Relaxed structures from a DFT study of the reaction RhCl(CO)2* → Rh(CO)2* + Cl* on Rh(111) precovered with 7.9 CO per nm²

They can include metastable forms and reference structures, such as a clean host or a free molecule. Learned potentials proposed many of the starting structures, and made any amorphous part.

A slab (C8O8Rh64), relaxed in rev-vdW-DF2 with the first 32 atoms held:
80
Lattice="10.7803 0 0 -5.3901 9.336 0 0 0 25" pbc="T T F"
Rh 0 1.556 6
Rh 2.695 1.556 6
Rh 5.39 1.556 6
Rh 8.085 1.556 6
Rh -1.347 3.89 6
Rh 1.347 3.89 6
Rh 4.043 3.89 6
Rh 6.738 3.89 6
Rh -2.695 6.224 6
Rh 0 6.224 6
Rh 2.695 6.224 6
Rh 5.39 6.224 6
Rh -4.043 8.558 6
Rh -1.348 8.558 6
Rh 1.348 8.558 6
Rh 4.043 8.558 6
Rh 1.347 0.778 8.2
Rh 4.043 0.778 8.2
Rh 6.738 0.778 8.2
Rh 9.433 0.778 8.2
Rh 0 3.112 8.2
Rh 2.695 3.112 8.2
Rh 5.39 3.112 8.2
Rh 8.085 3.112 8.2
Rh -1.347 5.446 8.2
Rh 1.347 5.446 8.2
Rh 4.043 5.446 8.2
Rh 6.738 5.446 8.2
Rh -2.695 7.78 8.2
Rh 0 7.78 8.2
Rh 2.695 7.78 8.2
Rh 5.39 7.78 8.2
Rh 1.345 7.003 10.345
Rh 2.685 0.006 10.37
Rh 5.383 0.01 10.354
Rh 8.091 0.006 10.361
Rh 1.342 2.348 10.386
Rh 4.03 2.341 10.363
Rh 6.733 2.349 10.372
Rh 9.427 2.337 10.353
Rh -0.002 4.66 10.362
Rh 2.694 4.666 10.379
Rh 5.392 4.667 10.391
Rh 8.07 4.665 10.372
Rh -1.359 7.003 10.354
Rh 4.043 7.003 10.379
Rh 6.725 7.009 10.363
Rh 5.375 9.333 10.386
Rh -0.026 6.247 12.518
Rh -1.299 8.53 12.507
Rh 1.314 8.569 12.518
Rh 2.69 1.542 12.648
Rh 5.386 1.536 12.585
Rh 8.059 1.55 12.583
Rh 0.006 1.552 12.627
Rh -1.354 3.916 12.583
Rh 4.032 3.896 12.649
Rh -2.68 6.238 12.586
Rh 2.68 6.232 12.585
Rh 5.38 6.231 12.649
Rh -4.033 8.569 12.647
Rh 6.76 3.877 12.672
Rh 1.307 3.952 12.69
Rh 3.967 8.562 12.689
C -1.348 2.334 13.974
C 4.034 2.284 14.033
C -4.003 7.039 14.033
C 1.362 0.766 14.096
C 4.038 5.449 14.053
C 6.787 3.87 14.523
C 1.176 4.154 14.524
C 3.698 8.572 14.519
O 4.136 2.241 15.209
O 9.362 2.374 15.156
O 3.951 5.499 15.23
O -3.916 6.973 15.21
O 1.33 0.785 15.272
O 6.789 3.876 15.67
O 1.101 4.26 15.665
O 3.549 8.583 15.658
